Relaxed structures from a DFT study of a Ge vacancy near the interface of pseudomorphic Si0.75Ge0.25 on Si(001)

They can include metastable forms and reference structures, such as a clean host or a free molecule. Learned potentials proposed many of the starting structures, and made any amorphous part.

A periodic cell (Ge29Si210, charge -4), relaxed in r2SCAN:
239
Lattice="12.174 0 0 0 12.174 0 0 0 32.9198" pbc="T T T"
Si 7.913 0.598 0.695
Si 11.56 1.857 0.699
Si 3.036 3.034 0.716
Si 6.676 4.287 0.697
Ge 10.34 5.476 0.723
Si 1.826 6.686 0.716
Si 5.468 7.927 0.714
Ge 9.118 9.136 0.721
Ge 0.626 10.309 0.697
Si 4.267 11.566 0.722
Ge 12.171 0.023 2.102
Si 3.646 1.212 2.091
Ge 7.295 2.438 2.097
Si 10.954 3.629 2.12
Si 2.393 4.847 2.071
Si 6.093 6.105 2.067
Si 9.734 7.307 2.137
Si 1.216 8.476 2.124
Si 4.843 9.735 2.101
Si 8.458 10.974 2.104
Si 1.849 0.608 3.483
Si 5.451 1.79 3.48
Si 9.146 3.026 3.497
Si 0.587 4.274 3.475
Ge 4.233 5.494 3.454
Si 7.893 6.707 3.458
Si 11.561 7.894 3.498
Si 3.023 9.133 3.485
Si 6.654 10.347 3.483
Ge 10.288 11.566 3.52
Si 7.27 8.508 4.819
Si 2.44 10.968 4.848
Si 9.69 1.238 4.92
Ge 1.183 2.429 4.889
Ge 4.843 3.617 4.898
Ge 8.502 4.869 4.88
Si 12.152 6.071 4.877
Si 3.586 7.312 4.864
Si 10.945 9.704 4.859
Si 6.057 12.166 4.868
Ge 5.451 7.872 6.239
Ge 9.103 9.078 6.242
Si 4.228 11.601 6.239
Si 7.854 0.633 6.257
Si 11.505 1.822 6.298
Si 3.002 3.041 6.31
Si 6.673 4.241 6.297
Si 10.354 5.459 6.279
Si 1.794 6.676 6.252
Ge 0.594 10.363 6.254
Si 1.176 8.488 7.617
Ge 4.837 9.762 7.646
Si 12.135 0.022 7.677
Si 3.616 1.215 7.652
Si 7.26 2.427 7.663
Si 10.922 3.642 7.671
Si 2.389 4.865 7.653
Si 6.036 6.034 7.664
Si 9.688 7.237 7.653
Ge 8.488 10.97 7.664
Si 1.794 0.623 9.028
Si 5.425 1.845 9.028
Si 9.088 3.02 9.033
Si 0.577 4.25 9.038
Si 4.211 5.423 9.034
Si 7.866 6.632 9.004
Ge 11.524 7.904 9.038
Ge 2.963 9.111 9.061
Si 6.65 10.352 9.06
Si 10.334 11.571 9.063
Ge 6.034 0.024 10.45
Si 9.69 1.206 10.415
Si 1.201 2.437 10.411
Si 4.793 3.626 10.444
Si 8.443 4.83 10.393
Si 12.159 6.059 10.424
Ge 7.266 8.479 10.407
Si 10.914 9.751 10.443
Si 2.339 10.974 10.41
Ge 3.589 7.215 10.487
Si 7.894 0.624 11.825
Ge 11.545 1.782 11.809
Si 2.97 3.03 11.849
Si 6.633 4.243 11.783
Ge 10.286 5.487 11.772
Si 5.451 7.849 11.832
Si 9.092 9.145 11.8
Si 0.574 10.335 11.798
Si 1.739 6.591 11.898
Ge 4.12 11.604 11.867
Si 1.207 8.508 13.144
Si 7.246 2.446 13.165
Ge 10.912 3.654 13.241
Si 6.031 6.032 13.201
Si 9.661 7.324 13.163
Ge 4.846 9.701 13.205
Si 8.5 10.959 13.17
Si 12.168 12.111 13.217
Si 3.434 1.238 13.311
Si 2.297 4.752 13.319
Si 7.868 6.677 14.548
Ge 11.527 7.944 14.527
Si 10.309 11.58 14.527
Ge 5.392 1.823 14.56
Si 9.038 3.02 14.556
Si 4.188 5.426 14.572
Si 2.997 9.093 14.566
Si 6.707 10.357 14.56
Si 1.604 0.679 14.776
Si 0.515 4.019 14.801
Si 6.14 0.003 15.932
Ge 10.021 1.327 15.941
Si 8.47 4.854 15.917
Ge 12.152 6.054 15.924
Si 3.632 7.28 15.921
Si 7.31 8.524 15.906
Si 10.959 9.796 15.918
Si 2.438 10.949 15.889
Si 4.696 3.617 15.99
Si 0.448 2.159 16.599
Si 8.031 0.654 17.216
Si 2.786 2.951 17.313
Si 6.62 4.244 17.268
Si 10.306 5.459 17.311
Si 1.839 6.676 17.312
Si 5.48 7.916 17.26
Si 9.146 9.148 17.264
Si 0.642 10.366 17.281
Si 4.28 11.576 17.26
Si 0.166 0.211 18.392
Si 11.188 3.571 18.405
Si 3.703 1.236 18.641
Si 7.379 2.445 18.599
Si 6.106 6.096 18.628
Si 9.754 7.323 18.625
Si 1.245 8.529 18.63
Si 4.902 9.755 18.62
Si 8.582 11.007 18.6
Si 2.467 4.854 18.667
Si 9.302 3.049 19.84
Si 10.493 11.679 19.829
Si 1.876 0.604 19.972
Si 5.554 1.837 19.968
Si 0.613 4.298 19.981
Si 4.296 5.491 19.996
Si 7.943 6.709 19.982
Si 11.593 7.93 19.983
Si 3.078 9.145 19.988
Si 6.752 10.371 19.964
Si 6.135 0.011 21.337
Si 9.807 1.242 21.273
Si 1.257 2.452 21.315
Si 4.924 3.655 21.337
Si 8.612 4.846 21.267
Si 7.343 8.543 21.335
Si 11.015 9.823 21.26
Si 0.031 6.11 21.355
Si 3.688 7.32 21.35
Si 2.475 10.971 21.351
Si 7.982 0.625 22.663
Si 11.608 1.841 22.679
Si 3.081 3.053 22.688
Si 6.774 4.262 22.662
Si 10.379 5.492 22.694
Si 1.86 6.715 22.71
Si 5.52 7.932 22.703
Si 9.193 9.179 22.655
Si 0.641 10.363 22.692
Si 4.306 11.578 22.702
Si 7.355 2.439 24.041
Si 6.141 6.087 24.038
Si 9.776 7.336 24.035
Si 8.566 10.977 24.046
Si 0.031 0.017 24.055
Si 3.687 1.23 24.058
Si 10.992 3.661 24.053
Si 2.473 4.877 24.057
Si 1.245 8.54 24.065
Si 4.907 9.753 24.068
Si 1.857 0.622 25.422
Si 5.521 1.837 25.411
Si 9.167 3.051 25.42
Si 0.642 4.27 25.421
Si 4.306 5.486 25.409
Si 7.953 6.717 25.41
Si 11.592 7.923 25.423
Si 3.074 9.148 25.425
Si 6.738 10.364 25.419
Si 10.383 11.579 25.424
Si 6.114 0.01 26.784
Si 9.765 1.226 26.791
Si 1.243 2.444 26.789
Si 4.901 3.658 26.779
Si 8.549 4.88 26.776
Si 0.023 6.092 26.787
Si 3.68 7.31 26.777
Si 7.333 8.532 26.784
Si 10.98 9.747 26.789
Si 2.459 10.97 26.791
Si 3.072 3.054 28.149
Si 6.72 4.27 28.148
Si 1.852 6.705 28.147
Si 5.501 7.92 28.145
Si 7.934 0.617 28.154
Si 11.59 1.837 28.157
Si 10.368 5.48 28.151
Si 9.153 9.139 28.156
Si 0.632 10.356 28.154
Si 4.284 11.578 28.154
Si 0.017 0.006 29.52
Si 3.668 1.227 29.521
Si 7.314 2.439 29.52
Si 10.969 3.656 29.528
Si 2.451 4.877 29.515
Si 6.093 6.088 29.515
Si 9.747 7.302 29.516
Si 1.235 8.526 29.517
Si 4.884 9.741 29.511
Si 8.533 10.963 29.523
Si 1.84 0.615 30.888
Si 5.487 1.834 30.895
Si 9.135 3.045 30.89
Si 0.627 4.268 30.886
Si 4.268 5.485 30.892
Si 7.913 6.7 30.88
Si 11.574 7.91 30.873
Si 3.063 9.13 30.884
Si 6.701 10.354 30.883
Si 10.361 11.578 30.884
Si 8.494 4.867 32.24
Si 0.02 6.096 32.246
Si 7.275 8.515 32.242
Si 10.953 9.734 32.219
Si 2.473 10.961 32.241
Si 9.742 1.219 32.261
Si 1.22 2.438 32.255
Si 4.858 3.654 32.263
Si 3.65 7.305 32.267
Si 6.087 12.172 32.258

A periodic cell (Ge29Si210, charge -3, net moment 1 μB), relaxed in r2SCAN:
239
Lattice="12.174 0 0 0 12.174 0 0 0 32.9198" pbc="T T T"
Si 7.91 0.596 0.696
Si 11.558 1.854 0.7
Si 3.034 3.032 0.717
Si 6.674 4.285 0.698
Ge 10.338 5.475 0.723
Si 1.824 6.685 0.717
Si 5.465 7.925 0.714
Ge 9.116 9.134 0.722
Ge 0.624 10.309 0.698
Si 4.264 11.565 0.722
Ge 12.17 0.022 2.102
Si 3.644 1.211 2.092
Ge 7.293 2.437 2.098
Si 10.953 3.628 2.12
Si 2.393 4.846 2.072
Si 6.092 6.104 2.068
Si 9.734 7.305 2.136
Si 1.214 8.476 2.123
Si 4.842 9.734 2.101
Si 8.457 10.973 2.104
Si 1.847 0.606 3.484
Si 5.449 1.788 3.482
Si 9.144 3.024 3.497
Si 0.586 4.272 3.476
Ge 4.232 5.492 3.455
Si 7.892 6.705 3.458
Si 11.56 7.893 3.497
Si 3.022 9.131 3.485
Si 6.653 10.345 3.483
Ge 10.287 11.564 3.52
Si 7.269 8.506 4.819
Si 2.439 10.966 4.848
Si 9.689 1.236 4.921
Ge 1.182 2.427 4.89
Ge 4.842 3.616 4.899
Ge 8.502 4.868 4.88
Si 12.152 6.07 4.877
Si 3.586 7.31 4.864
Si 10.944 9.703 4.86
Si 6.057 12.164 4.869
Ge 5.45 7.87 6.239
Ge 9.101 9.076 6.242
Si 4.227 11.598 6.239
Si 7.852 0.631 6.258
Si 11.504 1.818 6.298
Si 3 3.039 6.31
Si 6.673 4.239 6.296
Si 10.354 5.456 6.278
Si 1.794 6.674 6.252
Ge 0.592 10.36 6.255
Si 1.176 8.486 7.618
Ge 4.836 9.76 7.646
Si 12.135 0.019 7.677
Si 3.616 1.213 7.652
Si 7.259 2.426 7.663
Si 10.921 3.64 7.671
Si 2.388 4.864 7.653
Si 6.036 6.032 7.664
Si 9.689 7.235 7.651
Ge 8.487 10.968 7.665
Si 1.793 0.62 9.028
Si 5.424 1.842 9.03
Si 9.087 3.018 9.033
Si 0.576 4.248 9.039
Si 4.211 5.422 9.034
Si 7.866 6.629 9.004
Ge 11.523 7.902 9.037
Ge 2.963 9.108 9.062
Si 6.648 10.35 9.06
Si 10.334 11.569 9.063
Si 9.689 1.204 10.415
Si 1.2 2.435 10.411
Si 4.793 3.624 10.444
Si 8.443 4.829 10.394
Si 12.159 6.057 10.424
Ge 7.266 8.477 10.406
Si 10.914 9.748 10.443
Si 2.338 10.972 10.41
Ge 6.033 0.021 10.451
Ge 3.589 7.213 10.487
Si 7.893 0.622 11.825
Ge 11.544 1.78 11.809
Si 2.969 3.027 11.849
Si 6.632 4.242 11.783
Ge 10.286 5.486 11.772
Si 5.451 7.847 11.832
Si 9.091 9.143 11.8
Si 0.573 10.332 11.797
Si 1.738 6.589 11.898
Ge 4.119 11.601 11.867
Si 1.206 8.507 13.145
Si 7.244 2.445 13.165
Ge 10.91 3.653 13.24
Si 6.029 6.031 13.202
Si 9.66 7.323 13.164
Ge 4.845 9.7 13.205
Si 8.499 10.957 13.17
Si 12.166 12.109 13.216
Si 3.433 1.237 13.312
Si 2.296 4.75 13.319
Si 7.866 6.676 14.549
Ge 11.525 7.942 14.527
Si 10.308 11.577 14.527
Ge 5.391 1.822 14.561
Si 9.037 3.02 14.556
Si 4.186 5.425 14.572
Si 2.996 9.092 14.566
Si 6.705 10.356 14.56
Si 1.601 0.677 14.775
Si 0.513 4.018 14.801
Si 6.139 0.003 15.932
Ge 10.02 1.325 15.938
Si 8.467 4.854 15.918
Ge 12.15 6.052 15.925
Si 3.63 7.279 15.921
Si 7.309 8.523 15.906
Si 10.959 9.795 15.919
Si 2.437 10.948 15.889
Si 4.693 3.616 15.991
Si 0.447 2.158 16.594
Si 8.03 0.655 17.218
Si 2.783 2.951 17.314
Si 6.617 4.243 17.269
Si 10.303 5.459 17.312
Si 1.836 6.675 17.313
Si 5.477 7.915 17.261
Si 9.144 9.148 17.265
Si 0.641 10.366 17.282
Si 4.279 11.576 17.26
Si 0.163 0.212 18.392
Si 11.185 3.571 18.406
Si 3.7 1.235 18.642
Si 7.376 2.446 18.601
Si 6.103 6.096 18.63
Si 9.75 7.324 18.626
Si 1.242 8.529 18.63
Si 4.899 9.755 18.62
Si 8.58 11.007 18.601
Si 2.463 4.853 18.668
Si 9.299 3.049 19.84
Si 10.489 11.68 19.83
Si 1.871 0.604 19.972
Si 5.55 1.837 19.968
Si 0.609 4.298 19.982
Si 4.292 5.491 19.997
Si 7.939 6.709 19.983
Si 11.589 7.931 19.983
Si 3.074 9.145 19.988
Si 6.748 10.371 19.965
Si 6.131 0.012 21.337
Si 9.803 1.242 21.274
Si 1.253 2.452 21.316
Si 4.92 3.656 21.338
Si 8.608 4.846 21.267
Si 7.339 8.544 21.337
Si 11.011 9.824 21.262
Si 0.027 6.111 21.355
Si 3.684 7.32 21.351
Si 2.47 10.971 21.351
Si 7.978 0.625 22.664
Si 11.604 1.842 22.68
Si 3.077 3.054 22.688
Si 6.771 4.262 22.663
Si 10.374 5.493 22.695
Si 1.855 6.716 22.71
Si 5.515 7.933 22.704
Si 9.188 9.179 22.656
Si 0.637 10.364 22.694
Si 4.302 11.578 22.702
Si 7.351 2.44 24.042
Si 6.138 6.088 24.038
Si 9.771 7.336 24.036
Si 8.562 10.977 24.047
Si 0.027 0.017 24.056
Si 3.683 1.231 24.059
Si 10.987 3.662 24.054
Si 2.468 4.878 24.057
Si 1.24 8.54 24.067
Si 4.902 9.754 24.069
Si 1.853 0.622 25.422
Si 5.516 1.837 25.411
Si 9.163 3.051 25.421
Si 0.637 4.271 25.421
Si 4.302 5.486 25.409
Si 7.949 6.718 25.411
Si 11.588 7.923 25.424
Si 3.069 9.148 25.426
Si 6.733 10.364 25.42
Si 10.378 11.579 25.425
Si 6.11 0.011 26.785
Si 9.761 1.226 26.793
Si 1.239 2.445 26.79
Si 4.897 3.659 26.78
Si 8.545 4.881 26.778
Si 0.018 6.093 26.788
Si 3.677 7.31 26.777
Si 7.329 8.532 26.785
Si 10.976 9.748 26.79
Si 2.455 10.97 26.792
Si 3.068 3.053 28.149
Si 6.716 4.27 28.148
Si 1.848 6.704 28.147
Si 5.497 7.92 28.145
Si 7.929 0.617 28.155
Si 11.586 1.836 28.158
Si 10.364 5.48 28.152
Si 9.149 9.139 28.157
Si 0.628 10.356 28.154
Si 4.28 11.577 28.154
Si 0.014 0.005 29.521
Si 3.664 1.227 29.522
Si 7.31 2.439 29.521
Si 10.965 3.657 29.529
Si 2.448 4.877 29.515
Si 6.09 6.089 29.515
Si 9.744 7.303 29.516
Si 1.232 8.526 29.517
Si 4.881 9.741 29.511
Si 8.53 10.963 29.523
Si 1.837 0.614 30.889
Si 5.483 1.833 30.896
Si 9.131 3.043 30.89
Si 0.624 4.268 30.886
Si 4.264 5.484 30.892
Si 7.909 6.699 30.88
Si 11.572 7.909 30.873
Si 3.06 9.129 30.884
Si 6.698 10.353 30.884
Si 10.358 11.576 30.884
Si 8.492 4.866 32.241
Si 0.017 6.096 32.247
Si 7.273 8.515 32.243
Si 10.951 9.733 32.221
Si 2.471 10.961 32.241
Si 9.739 1.218 32.262
Si 1.217 2.437 32.256
Si 4.855 3.654 32.264
Si 3.647 7.305 32.267
Si 6.084 12.172 32.259

A periodic cell (Ge29Si210, charge -2), relaxed in r2SCAN:
239
Lattice="12.174 0 0 0 12.174 0 0 0 32.9198" pbc="T T T"
Si 7.911 0.597 0.696
Si 11.56 1.853 0.7
Si 3.035 3.032 0.716
Si 6.677 4.285 0.698
Ge 10.341 5.475 0.722
Si 1.826 6.685 0.716
Si 5.467 7.925 0.713
Ge 9.119 9.134 0.721
Ge 0.626 10.31 0.698
Si 4.267 11.565 0.72
Ge -0.001 0.022 2.102
Si 3.647 1.211 2.092
Ge 7.296 2.437 2.098
Si 10.955 3.628 2.119
Si 2.396 4.847 2.073
Si 6.095 6.105 2.068
Si 9.738 7.305 2.133
Si 1.217 8.478 2.121
Si 4.846 9.735 2.1
Si 8.461 10.974 2.102
Si 1.849 0.605 3.485
Si 5.452 1.787 3.482
Si 9.146 3.024 3.497
Si 0.589 4.27 3.476
Ge 4.236 5.491 3.456
Si 7.896 6.704 3.458
Si 11.564 7.893 3.496
Si 3.026 9.13 3.484
Si 6.656 10.345 3.482
Ge 10.291 11.563 3.519
Si 7.273 8.506 4.819
Si 2.442 10.966 4.848
Si 9.692 1.235 4.921
Ge 1.185 2.426 4.89
Ge 4.845 3.616 4.898
Ge 8.507 4.868 4.88
Si 12.157 6.07 4.877
Si 3.591 7.31 4.864
Si 10.947 9.703 4.86
Si 6.061 12.163 4.869
Ge 5.454 7.87 6.238
Ge 9.104 9.076 6.242
Si 4.231 11.596 6.238
Si 7.856 0.63 6.259
Si 11.507 1.817 6.297
Si 3.004 3.038 6.309
Si 6.677 4.239 6.295
Si 10.358 5.455 6.277
Si 1.798 6.673 6.251
Ge 0.595 10.359 6.255
Si 9.694 7.235 7.65
Si 1.181 8.486 7.618
Ge 4.84 9.759 7.646
Si 12.139 0.018 7.676
Si 3.62 1.212 7.652
Si 7.262 2.426 7.664
Si 10.925 3.639 7.67
Si 2.393 4.863 7.654
Si 6.041 6.032 7.663
Ge 8.491 10.968 7.665
Si 1.797 0.619 9.027
Si 5.427 1.841 9.03
Si 9.091 3.017 9.033
Si 0.58 4.247 9.039
Si 4.216 5.421 9.034
Si 7.871 6.628 9.003
Ge 11.527 7.901 9.037
Ge 2.967 9.107 9.062
Si 6.652 10.349 9.06
Si 10.337 11.568 9.062
Si 9.693 1.204 10.415
Si 1.204 2.434 10.411
Si 4.797 3.623 10.444
Si 8.447 4.829 10.394
Si 12.162 6.057 10.423
Ge 7.271 8.477 10.405
Si 10.919 9.748 10.443
Si 2.342 10.971 10.409
Ge 6.036 0.02 10.451
Ge 3.594 7.213 10.487
Si 7.896 0.621 11.824
Ge 11.548 1.78 11.809
Si 2.972 3.027 11.848
Si 6.636 4.241 11.783
Ge 10.29 5.485 11.772
Si 5.456 7.847 11.83
Si 9.095 9.143 11.8
Si 0.577 10.332 11.797
Si 1.742 6.588 11.897
Ge 4.123 11.6 11.866
Si 1.209 8.506 13.144
Si 7.249 2.444 13.165
Ge 10.915 3.653 13.24
Si 6.033 6.032 13.202
Si 9.664 7.323 13.163
Ge 4.85 9.699 13.204
Si 8.503 10.958 13.17
Si 12.171 12.109 13.215
Si 3.437 1.237 13.311
Si 2.3 4.749 13.319
Si 7.87 6.676 14.549
Ge 11.528 7.943 14.527
Si 10.312 11.578 14.526
Ge 5.394 1.822 14.56
Si 9.042 3.019 14.556
Si 4.189 5.425 14.572
Si 3 9.091 14.566
Si 6.709 10.356 14.56
Si 1.605 0.678 14.775
Si 0.516 4.019 14.801
Si 6.142 0.004 15.931
Ge 10.025 1.326 15.941
Si 8.47 4.854 15.917
Ge 12.152 6.053 15.925
Si 3.633 7.279 15.921
Si 7.312 8.524 15.906
Si 10.961 9.796 15.918
Si 2.44 10.948 15.888
Si 4.696 3.616 15.989
Si 0.448 2.157 16.596
Si 8.032 0.656 17.218
Si 2.785 2.952 17.313
Si 6.619 4.244 17.269
Si 10.305 5.459 17.311
Si 1.838 6.677 17.312
Si 5.479 7.916 17.26
Si 9.146 9.149 17.265
Si 0.642 10.367 17.28
Si 4.282 11.576 17.26
Si 0.164 0.214 18.392
Si 11.187 3.572 18.406
Si 3.702 1.237 18.641
Si 7.378 2.447 18.6
Si 6.104 6.097 18.629
Si 9.751 7.324 18.625
Si 1.244 8.531 18.629
Si 4.901 9.756 18.62
Si 8.582 11.008 18.601
Si 2.464 4.855 18.667
Si 9.3 3.05 19.84
Si 10.49 11.682 19.829
Si 1.873 0.606 19.971
Si 5.551 1.839 19.968
Si 0.61 4.3 19.982
Si 4.293 5.492 19.997
Si 7.94 6.711 19.983
Si 11.591 7.932 19.982
Si 3.075 9.147 19.988
Si 6.75 10.373 19.964
Si 6.132 0.014 21.337
Si 9.804 1.245 21.274
Si 1.254 2.454 21.315
Si 4.921 3.658 21.337
Si 8.609 4.848 21.267
Si 7.339 8.546 21.336
Si 11.012 9.826 21.26
Si 0.028 6.113 21.355
Si 3.685 7.322 21.35
Si 2.471 10.974 21.35
Si 7.978 0.627 22.664
Si 11.604 1.844 22.68
Si 3.077 3.056 22.687
Si 6.772 4.264 22.661
Si 10.375 5.495 22.694
Si 1.856 6.718 22.71
Si 5.515 7.935 22.703
Si 9.189 9.182 22.655
Si 0.637 10.366 22.693
Si 4.303 11.58 22.701
Si 7.351 2.442 24.042
Si 6.139 6.09 24.038
Si 9.772 7.339 24.034
Si 8.563 10.979 24.047
Si 0.027 0.02 24.055
Si 3.683 1.233 24.058
Si 10.988 3.664 24.053
Si 2.469 4.88 24.057
Si 1.241 8.543 24.066
Si 4.903 9.757 24.069
Si 1.853 0.624 25.422
Si 5.516 1.839 25.41
Si 9.163 3.054 25.421
Si 0.638 4.273 25.421
Si 4.303 5.487 25.408
Si 7.949 6.72 25.41
Si 11.588 7.926 25.423
Si 3.069 9.151 25.426
Si 6.734 10.366 25.419
Si 10.378 11.581 25.425
Si 6.111 0.013 26.784
Si 9.761 1.229 26.794
Si 1.239 2.447 26.789
Si 4.898 3.661 26.779
Si 8.546 4.883 26.778
Si 0.019 6.096 26.787
Si 3.678 7.313 26.775
Si 7.33 8.535 26.784
Si 10.976 9.75 26.79
Si 2.456 10.973 26.791
Si 3.069 3.055 28.149
Si 6.716 4.272 28.148
Si 1.849 6.705 28.145
Si 5.498 7.922 28.144
Si 7.929 0.619 28.155
Si 11.587 1.838 28.159
Si 10.364 5.482 28.153
Si 9.149 9.141 28.156
Si 0.629 10.357 28.154
Si 4.281 11.579 28.153
Si 0.015 0.006 29.52
Si 3.665 1.229 29.522
Si 7.312 2.442 29.521
Si 10.967 3.659 29.528
Si 2.449 4.878 29.515
Si 6.091 6.092 29.514
Si 9.745 7.306 29.516
Si 1.234 8.528 29.516
Si 4.883 9.743 29.51
Si 8.531 10.966 29.523
Si 1.838 0.614 30.888
Si 5.484 1.834 30.896
Si 9.133 3.044 30.889
Si 0.625 4.269 30.885
Si 4.265 5.486 30.891
Si 7.911 6.7 30.879
Si 11.573 7.911 30.872
Si 3.062 9.13 30.882
Si 6.699 10.353 30.884
Si 10.359 11.577 30.883
Si 8.495 4.868 32.241
Si 0.019 6.098 32.247
Si 7.275 8.517 32.243
Si 10.954 9.735 32.222
Si 2.473 10.962 32.241
Si 6.087 -0.001 32.258
Si 9.741 1.219 32.262
Si 1.22 2.439 32.256
Si 4.857 3.657 32.264
Si 3.65 7.306 32.267

A periodic cell (Ge29Si210, charge -1, net moment 1 μB), relaxed in r2SCAN:
239
Lattice="12.174 0 0 0 12.174 0 0 0 32.9198" pbc="T T T"
Si 7.906 0.597 0.697
Si 11.555 1.852 0.701
Si 3.03 3.03 0.718
Si 6.671 4.284 0.699
Ge 10.335 5.473 0.722
Si 1.822 6.683 0.716
Si 5.462 7.924 0.714
Ge 9.112 9.133 0.722
Ge 0.621 10.308 0.699
Si 4.263 11.564 0.722
Ge -0.001 0.021 2.101
Si 3.647 1.211 2.094
Ge 7.295 2.437 2.099
Si 10.955 3.628 2.118
Si 2.396 4.846 2.073
Si 6.093 6.104 2.069
Si 9.737 7.305 2.132
Si 1.219 8.476 2.121
Si 4.846 9.734 2.1
Si 8.46 10.973 2.102
Si 1.851 0.6 3.485
Si 5.454 1.786 3.484
Si 9.148 3.022 3.495
Si 0.59 4.267 3.475
Ge 4.237 5.488 3.457
Si 7.897 6.702 3.457
Si 11.566 7.888 3.492
Si 3.029 9.127 3.485
Si 6.658 10.344 3.482
Ge 10.293 11.56 3.516
Si 7.279 8.505 4.818
Si 2.448 10.961 4.848
Si 9.7 1.234 4.916
Ge 1.192 2.424 4.888
Ge 4.852 3.615 4.9
Ge 8.514 4.868 4.878
Si 12.162 6.068 4.874
Si 3.598 7.307 4.865
Si 10.955 9.699 4.854
Si 6.067 12.162 4.869
Si 1.804 6.669 6.249
Ge 5.464 7.867 6.239
Ge 9.117 9.068 6.235
Si 4.239 11.591 6.237
Si 7.867 0.627 6.253
Si 11.516 1.812 6.293
Si 3.011 3.033 6.308
Si 6.688 4.239 6.293
Si 10.367 5.452 6.275
Ge 0.602 10.351 6.252
Si 2.404 4.859 7.65
Si 9.707 7.232 7.65
Si 1.187 8.478 7.618
Ge 4.85 9.755 7.647
Si 12.15 0.012 7.67
Si 3.632 1.206 7.65
Si 7.279 2.425 7.657
Si 10.937 3.635 7.665
Si 6.062 6.035 7.666
Ge 8.511 10.962 7.65
Si 1.808 0.609 9.023
Si 5.447 1.836 9.02
Si 9.107 3.012 9.03
Si 0.591 4.242 9.033
Si 4.231 5.422 9.023
Si 7.895 6.627 9.013
Ge 11.537 7.892 9.044
Si 6.68 10.338 9.042
Ge 2.972 9.102 9.059
Si 10.353 11.559 9.056
Ge 6.081 0.01 10.423
Si 9.712 1.195 10.406
Si 1.219 2.428 10.399
Si 4.826 3.626 10.423
Si 8.474 4.82 10.4
Si 0 6.043 10.428
Ge 7.3 8.485 10.41
Si 10.931 9.745 10.446
Si 2.347 10.963 10.412
Ge 3.611 7.21 10.479
Si 7.925 0.612 11.821
Ge 11.565 1.773 11.798
Si 3.001 3.028 11.812
Si 6.657 4.235 11.777
Ge 10.313 5.467 11.797
Si 5.477 7.845 11.815
Si 9.119 9.155 11.822
Si 0.582 10.322 11.813
Ge 4.176 11.567 11.814
Si 1.757 6.582 11.889
Si 3.552 1.227 13.213
Si 7.288 2.44 13.151
Si 6.055 6.035 13.183
Si 9.677 7.317 13.168
Si 1.216 8.487 13.152
Ge 4.877 9.689 13.193
Si 8.54 10.98 13.205
Si 12.156 12.11 13.222
Ge 10.921 3.61 13.264
Si 2.344 4.742 13.298
Ge 5.444 1.813 14.539
Si 7.873 6.687 14.543
Ge 11.537 7.913 14.541
Si 3.026 9.06 14.548
Si 1.77 0.566 14.621
Si 9.043 3.006 14.59
Si 4.22 5.431 14.555
Si 6.723 10.357 14.561
Si 10.327 11.637 14.61
Si 0.559 4.013 14.773
Si 4.807 3.638 15.944
Si 8.471 4.868 15.905
Si 3.645 7.266 15.919
Si 7.309 8.524 15.909
Si 10.953 9.786 15.923
Si 2.465 10.893 15.885
Si 6.105 12.16 15.929
Ge 12.158 6.014 15.958
Ge 9.943 1.378 16.105
Si 1.016 2.09 16.294
Si 7.937 0.647 17.242
Si 2.983 2.984 17.309
Si 6.653 4.261 17.284
Si 10.279 5.446 17.312
Si 1.839 6.692 17.308
Si 5.478 7.915 17.263
Si 9.134 9.15 17.272
Si 0.632 10.393 17.255
Si 4.269 11.558 17.267
Si 0.181 0.291 18.32
Si 10.933 3.567 18.543
Si 7.311 2.442 18.631
Si 6.077 6.097 18.638
Si 9.73 7.32 18.631
Si 1.229 8.554 18.627
Si 4.895 9.748 18.628
Si 8.554 11.011 18.604
Si 3.718 1.216 18.662
Si 2.424 4.849 18.652
Si 10.471 11.737 19.787
Si 0.554 4.247 19.942
Si 1.853 0.634 19.954
Si 5.519 1.841 20.013
Si 9.143 3.072 19.966
Si 4.254 5.483 19.998
Si 7.908 6.718 19.993
Si 11.571 7.941 19.973
Si 3.06 9.149 19.989
Si 6.733 10.375 19.98
Si 10.998 9.856 21.233
Si 9.767 1.242 21.3
Si 1.224 2.454 21.324
Si 8.525 4.889 21.34
Si 12.172 6.096 21.324
Si 7.315 8.551 21.347
Si 2.443 10.982 21.333
Si 6.113 0.01 21.357
Si 4.879 3.665 21.361
Si 3.656 7.319 21.351
Si 9.174 9.199 22.645
Si 7.951 0.619 22.69
Si 11.575 1.846 22.69
Si 3.039 3.063 22.703
Si 6.706 4.28 22.712
Si 10.353 5.501 22.697
Si 1.821 6.709 22.699
Si 5.486 7.935 22.708
Si 0.613 10.377 22.683
Si 4.269 11.587 22.701
Si 9.759 7.353 24.029
Si 0.004 0.022 24.06
Si 3.655 1.237 24.065
Si 7.324 2.445 24.057
Si 10.964 3.67 24.06
Si 2.437 4.888 24.067
Si 6.095 6.108 24.07
Si 1.212 8.544 24.052
Si 4.87 9.759 24.067
Si 8.54 10.975 24.062
Si 1.829 0.625 25.428
Si 5.489 1.839 25.419
Si 9.141 3.058 25.427
Si 0.611 4.277 25.43
Si 4.264 5.496 25.428
Si 7.932 6.73 25.409
Si 11.569 7.933 25.424
Si 3.039 9.149 25.422
Si 6.705 10.363 25.422
Si 10.358 11.582 25.432
Si 6.089 0.012 26.789
Si 9.743 1.233 26.798
Si 1.219 2.45 26.795
Si 4.875 3.664 26.786
Si 8.528 4.892 26.779
Si 12.172 6.103 26.792
Si 3.648 7.321 26.788
Si 7.309 8.537 26.789
Si 10.96 9.754 26.796
Si 2.434 10.971 26.792
Si 6.699 4.275 28.149
Si 5.479 7.922 28.147
Si 7.912 0.62 28.157
Si 11.569 1.84 28.164
Si 3.05 3.055 28.155
Si 10.346 5.487 28.157
Si 1.826 6.709 28.156
Si 9.131 9.144 28.159
Si 0.612 10.359 28.16
Si 4.261 11.576 28.156
Si 0.002 0.009 29.524
Si 3.651 1.228 29.524
Si 7.298 2.445 29.52
Si 10.953 3.663 29.531
Si 2.434 4.88 29.519
Si 6.076 6.093 29.517
Si 9.73 7.309 29.52
Si 1.218 8.532 29.525
Si 4.87 9.743 29.514
Si 8.518 10.969 29.526
Si 1.827 0.614 30.892
Si 5.473 1.834 30.896
Si 9.121 3.045 30.89
Si 0.613 4.269 30.889
Si 4.253 5.485 30.894
Si 7.897 6.701 30.881
Si 11.559 7.912 30.878
Si 3.051 9.13 30.887
Si 6.688 10.354 30.886
Si 10.348 11.577 30.886
Si 8.486 4.868 32.242
Si 0.011 6.099 32.249
Si 7.267 8.518 32.245
Si 10.945 9.737 32.226
Si 2.466 10.962 32.244
Si 6.08 0.001 32.26
Si 9.734 1.22 32.263
Si 1.212 2.439 32.258
Si 4.849 3.656 32.265
Si 3.643 7.306 32.269
